Relaxed point defects in MgZnSn2As4 (I-4)

Each is one defect in a periodic cell, named by the atoms that it adds and removes. Nearby atoms may have rearranged, and its site needn't be the most stable one. Unless it was free, the lattice is the bulk crystal's, which may come from another functional.

Zr in place of one Sn atom (As24Mg6Sn11Zn6Zr), loosely relaxed in r2SCAN+rVV10:
48
Lattice="2.9711 -8.9134 -5.9239 2.9711 8.9134 -5.9239 8.9134 -2.9711 5.9239" pbc="T T T"
Zn 5.909 -2.959 -8.874
Zn 5.922 2.971 -8.859
As 7.396 -1.582 -7.463
As 4.489 -4.381 -7.449
As 4.505 1.549 -7.415
Mg 8.955 -3.01 -5.969
Sn 5.907 -5.941 -5.909
Sn 5.952 -0.05 -5.931
Mg 8.894 2.925 -5.879
Mg 2.993 2.998 -5.878
As 4.359 -7.372 -4.376
As 7.509 -4.514 -4.421
As 13.452 -4.495 -4.391
As 4.386 -1.476 -4.401
As 10.323 -1.452 -4.41
As 7.47 1.363 -4.361
As 4.416 4.566 -4.37
Sn 5.946 -8.902 -2.962
Zn 8.911 -5.948 -2.982
Sn 5.953 -3.002 -2.96
Sn 11.882 -2.968 -2.956
Zn 2.976 -0.045 -2.979
Zn 8.95 -0.031 -2.955
Zr 5.945 2.975 -2.986
Sn 11.874 2.97 -2.959
As 4.353 1.464 -1.57
As 7.538 4.493 -1.574
As 10.357 -10.456 -1.515
As 7.485 -7.338 -1.517
As 4.404 -4.548 -1.501
As 10.332 -4.532 -1.533
As 1.539 -1.411 -1.533
As 7.479 -1.421 -1.526
As 10.358 1.397 -1.515
Mg 5.914 0.039 -0.065
Sn 8.911 -8.908 0.004
Mg 11.856 -5.95 -0.006
Sn 8.905 -2.978 0.003
Sn 2.986 -2.941 -0.006
Mg 0.009 0.001 -0.004
Sn 8.935 2.968 0.009
As 10.465 -7.482 1.541
As 7.34 -4.4 1.534
As 10.478 -1.552 1.525
As 4.553 -1.495 1.512
As 7.349 1.534 1.506
Sn 8.913 -0.003 2.943
Zn 5.958 -2.912 2.957

Zr in place of one Sn atom (As24Mg6Sn11Zn6Zr, charge -2, atomic moments summing to 1.1 μB), relaxed in r2SCAN+rVV10:
48
Lattice="2.9711 -8.9134 -5.9239 2.9711 8.9134 -5.9239 8.9134 -2.9711 5.9239" pbc="T T T"
Mg 5.928 0.004 -11.813
Sn 8.899 -0.086 -8.959
Zn 5.978 -3.002 -8.906
Zn 5.865 2.993 -8.914
As 4.512 -4.376 -7.458
As 7.326 -1.554 -7.472
As 4.501 1.541 -7.487
Sn 5.932 -5.941 -5.912
Mg 3.019 -2.888 -5.934
Mg 8.836 -2.915 -5.93
Zr 5.952 0.032 -5.915
Mg 3.034 2.914 -5.904
Mg 8.91 2.894 -5.902
Sn 5.971 5.901 -5.921
As 4.359 -7.339 -4.388
As 7.503 -4.507 -4.396
As 13.438 -4.516 -4.365
As 4.405 -1.381 -4.375
As 10.27 -1.365 -4.444
As 4.405 4.491 -4.393
As 7.521 1.403 -4.348
Zn 8.9 -5.944 -2.967
Sn 5.901 -2.997 -2.952
Sn 11.836 -2.918 -3.007
Sn 11.893 2.944 -2.97
Zn 8.895 5.917 -2.958
Zn 2.942 -0.055 -2.917
Zn 8.964 0.041 -2.922
Sn 5.984 2.979 -2.939
As 7.456 -7.383 -1.58
As 10.348 -10.482 -1.538
As 4.389 -4.608 -1.503
As 10.331 -4.517 -1.533
As 1.518 -1.441 -1.472
As 7.517 -1.431 -1.543
As 4.38 1.427 -1.518
As 10.398 1.393 -1.459
As 7.467 4.581 -1.457
Mg 5.974 0.009 -0.056
Sn 8.907 -8.898 -0.035
Sn 8.897 -2.98 0.02
Sn 8.935 2.988 0.005
As 10.496 -7.441 1.46
As 7.333 -4.428 1.539
As 4.615 -1.568 1.464
As 10.482 -1.564 1.549
As 7.356 1.543 1.518
Sn 8.92 0 2.95

Zr in place of one Sn atom (As24Mg6Sn11Zn6Zr, charge -4), loosely relaxed in r2SCAN+rVV10:
48
Lattice="2.9711 -8.9134 -5.9239 2.9711 8.9134 -5.9239 8.9134 -2.9711 5.9239" pbc="T T T"
Sn 8.733 -0.32 -8.947
Zn 5.879 -2.998 -8.829
As 4.478 1.642 -7.628
As 4.457 -4.465 -7.493
As 6.999 -1.633 -7.116
Mg 3.103 -2.864 -5.966
Mg 8.855 -2.945 -5.951
Mg 2.966 -8.803 -5.855
Sn 5.987 -5.908 -5.908
Mg 3.077 2.934 -5.898
Mg 8.907 2.899 -5.929
Zr 5.762 0.166 -5.846
As 10.292 -1.366 -4.47
As 4.433 -7.29 -4.38
As 7.713 -4.643 -4.431
As 13.415 -4.465 -4.384
As 4.171 -1.172 -4.376
As 4.411 4.562 -4.358
As 7.501 1.436 -4.322
Sn 5.883 -3.025 -3.26
Zn 2.94 -5.852 -3.081
Sn 11.79 -2.931 -2.999
Zn 8.952 0.013 -2.903
Sn 11.889 2.923 -2.947
Sn 5.92 2.969 -2.927
Zn 8.823 -6.053 -2.846
Zn 2.817 -0.079 -2.73
As 10.395 -10.469 -1.589
As 7.358 -7.52 -1.567
As 4.421 -4.617 -1.556
As 10.331 -4.581 -1.556
As 7.518 -1.523 -1.639
As 7.481 4.602 -1.561
As 4.367 1.389 -1.501
As 10.354 1.393 -1.411
As 1.465 -1.512 -1.333
Sn 8.953 -8.908 -0.07
Mg 6.059 -0.03 -0.13
Sn 3.128 -3.053 0.012
Sn 8.947 -2.986 -0.02
Sn 8.856 3.03 0.019
As 10.506 -7.386 1.423
As 4.731 -1.571 1.416
As 7.383 -4.437 1.513
As 10.644 -1.686 1.502
As 7.24 1.616 1.501
Sn 8.927 -0.037 2.735
Zn 6.001 -2.98 2.91

Zr in place of one Sn atom (As24Mg6Sn11Zn6Zr, charge -3, atomic moments summing to 1.7 μB), loosely relaxed in r2SCAN+rVV10:
48
Lattice="2.9711 -8.9134 -5.9239 2.9711 8.9134 -5.9239 8.9134 -2.9711 5.9239" pbc="T T T"
Mg 5.924 0.013 -11.814
Sn 8.886 -0.088 -8.974
Zn 5.937 -2.983 -8.939
Zn 5.86 3.001 -8.92
As 4.512 -4.367 -7.473
As 7.253 -1.544 -7.485
As 4.513 1.566 -7.49
Mg 8.8 -2.893 -5.963
Sn 5.928 -5.932 -5.92
Mg 3.021 -2.877 -5.946
Zr 5.937 0.049 -5.908
Mg 3.039 2.928 -5.911
Mg 8.915 2.886 -5.891
As 10.229 -1.327 -4.489
As 4.341 -7.311 -4.401
As 7.512 -4.504 -4.409
As 13.417 -4.507 -4.386
As 4.38 -1.356 -4.38
As 4.385 4.525 -4.403
As 7.535 1.39 -4.33
Zn 8.895 -5.932 -2.978
Sn 5.888 -2.997 -2.953
Sn 11.807 -2.888 -3.02
Sn 5.966 2.987 -2.963
Zn 8.891 5.924 -2.955
Zn 2.93 -0.035 -2.919
Zn 8.976 0.044 -2.911
As 7.459 -7.363 -1.595
As 10.336 -10.479 -1.54
As 4.378 -4.642 -1.495
As 10.313 -4.528 -1.535
As 1.527 -1.426 -1.471
As 7.534 -1.427 -1.548
As 4.372 1.423 -1.519
As 10.398 1.402 -1.466
As 7.452 4.594 -1.47
Mg 5.979 0.003 -0.067
Sn 8.9 -8.874 -0.048
Sn 3.009 -3.014 -0.009
Sn 8.898 -2.986 0.017
Sn 8.922 2.998 -0.012
As 4.635 -1.587 1.446
As 10.505 -7.439 1.455
As 7.32 -4.41 1.543
As 10.487 -1.56 1.539
As 7.34 1.558 1.505
Sn 8.928 -5.955 2.942
Sn 8.909 0.004 2.939

Zr in place of one Sn atom (As24Mg6Sn11Zn6Zr, charge -1, atomic moments summing to 0.6 μB), loosely relaxed in r2SCAN+rVV10:
48
Lattice="2.9711 -8.9134 -5.9239 2.9711 8.9134 -5.9239 8.9134 -2.9711 5.9239" pbc="T T T"
Mg 5.947 0.003 -11.837
Zn 5.922 -3.003 -8.898
Sn 8.904 -0.01 -8.879
Zn 5.887 2.964 -8.819
As 7.393 -1.624 -7.48
As 4.495 -4.391 -7.439
As 4.495 1.52 -7.388
Mg 8.958 -3.017 -5.964
Sn 5.893 -5.997 -5.908
Sn 6 -0.06 -5.924
Sn 11.87 0.004 -5.919
Mg 8.872 2.926 -5.885
Mg 2.996 3.004 -5.88
As 7.498 -4.526 -4.433
As 13.465 -4.514 -4.38
As 4.388 -1.472 -4.41
As 10.322 -1.46 -4.399
As 4.421 4.521 -4.363
As 4.328 -7.375 -4.331
As 7.484 1.383 -4.346
Zn 8.904 -5.954 -2.991
Sn 5.945 -3.01 -2.971
Sn 11.892 -2.983 -2.955
Zn 2.982 -0.031 -2.987
Zn 8.949 -0.023 -2.962
Zr 5.948 2.958 -2.956
Sn 11.859 2.982 -2.962
As 1.521 -1.381 -1.557
As 7.534 4.505 -1.555
As 10.354 -10.459 -1.51
As 7.472 -7.341 -1.521
As 4.392 -4.531 -1.503
As 10.33 -4.545 -1.532
As 7.478 -1.427 -1.534
As 4.361 1.417 -1.539
As 10.363 1.393 -1.518
Mg 11.861 -5.959 0
Sn 8.904 -2.98 -0.002
Sn 2.938 -2.941 -0.01
Mg 5.912 0.012 -0.044
Sn 8.939 2.981 0.001
As 10.454 -7.485 1.549
As 7.325 -4.392 1.525
As 4.535 -1.51 1.514
As 10.472 -1.542 1.517
As 7.357 1.528 1.503
Zn 5.938 -2.917 2.968
Sn 8.913 0.001 2.951

Zr in place of one Sn atom (As24Mg6Sn11Zn6Zr, charge +2), loosely relaxed in r2SCAN+rVV10:
48
Lattice="2.9711 -8.9134 -5.9239 2.9711 8.9134 -5.9239 8.9134 -2.9711 5.9239" pbc="T T T"
Zn 5.549 -2.675 -8.648
As 4.423 1.63 -7.567
As 4.398 -4.387 -7.457
As 7.355 -1.563 -7.497
Sn 5.766 -0.031 -6.091
Mg 8.907 -3.004 -6.036
Sn 5.879 -5.867 -5.884
Mg 3.089 2.911 -5.763
Sn 6.135 5.644 -5.807
As 7.126 1.789 -4.81
As 7.497 -4.427 -4.452
As 10.208 -1.336 -4.535
As 4.343 -7.335 -4.395
As 13.383 -4.332 -4.408
As 4.273 -1.376 -4.445
As 5.327 3.485 -4.336
Sn 5.938 -2.842 -3.089
Sn 5.896 -8.872 -2.983
Zn 2.988 -5.878 -2.973
Zn 8.852 -5.888 -3.018
Sn 11.726 -2.847 -3.018
Zn 2.885 -0.118 -2.837
Zn 9.129 -0.049 -2.817
Zr 6.604 2.168 -2.231
As 7.536 -7.385 -1.58
As 4.581 -4.523 -1.649
As 10.221 -4.416 -1.573
As 7.36 -1.186 -1.576
As 7.504 4.484 -1.591
As 10.405 -10.469 -1.467
As 4.244 1.452 -1.498
As 10.411 1.481 -1.423
As 1.622 -1.644 -1.335
Mg 6.115 -5.874 -0.099
Mg 11.765 -5.867 -0.06
Sn 8.961 -8.879 -0.012
Sn 8.861 -2.828 -0.005
Mg 0.119 -0.017 -0.036
Mg 5.691 -0.044 0.104
Sn 8.93 3.055 0.072
As 10.475 -7.435 1.524
As 7.281 1.58 1.455
As 7.358 -4.329 1.554
As 10.454 -1.543 1.616
As 4.474 -1.626 1.659
Sn 8.822 0.018 2.915
Sn 8.947 -5.903 2.968
Zn 6.007 -2.917 3.053

Zr in place of one Sn atom (As24Mg6Sn11Zn6Zr, charge +1, atomic moments summing to 0.6 μB), relaxed in r2SCAN+rVV10:
48
Lattice="2.9711 -8.9134 -5.9239 2.9711 8.9134 -5.9239 8.9134 -2.9711 5.9239" pbc="T T T"
Zn 5.898 -2.957 -8.871
Sn 8.925 0.002 -8.863
Zn 5.941 2.961 -8.847
As 7.373 -1.578 -7.461
As 4.5 -4.379 -7.437
As 4.517 1.556 -7.41
Mg 8.956 -2.996 -5.959
Sn 5.916 -5.951 -5.896
Sn 5.952 -0.038 -5.898
Sn 11.889 -0.001 -5.901
Mg 8.901 2.919 -5.881
Mg 2.997 3.007 -5.871
As 4.363 -7.386 -4.374
As 7.504 -4.497 -4.42
As 13.447 -4.485 -4.384
As 4.378 -1.465 -4.386
As 10.331 -1.453 -4.402
As 7.471 1.389 -4.348
As 4.413 4.56 -4.35
Zn 8.91 -5.94 -2.979
Zn 2.959 -0.032 -2.954
Zn 8.955 -0.02 -2.967
Zr 5.943 2.98 -2.959
Sn 5.955 -2.99 -2.933
Sn 11.884 -2.965 -2.931
Sn 11.874 2.955 -2.929
As 4.357 1.456 -1.564
As 7.536 4.5 -1.561
As 10.352 -10.458 -1.525
As 7.505 -7.339 -1.526
As 4.405 -4.543 -1.503
As 10.317 -4.528 -1.53
As 1.551 -1.422 -1.525
As 7.504 -1.413 -1.527
As 10.342 1.391 -1.505
Mg 5.91 0.029 -0.057
Mg 11.86 -5.942 0.005
Sn 2.985 -2.954 0.022
Sn 8.903 -2.971 0.03
Mg 0.006 -0.002 -0.001
Sn 8.929 2.975 0.027
As 10.476 -7.482 1.547
As 7.344 -4.417 1.54
As 4.56 -1.507 1.52
As 10.486 -1.538 1.53
As 7.343 1.53 1.505
Zn 5.961 -2.929 2.968
Sn 8.915 0.007 2.964
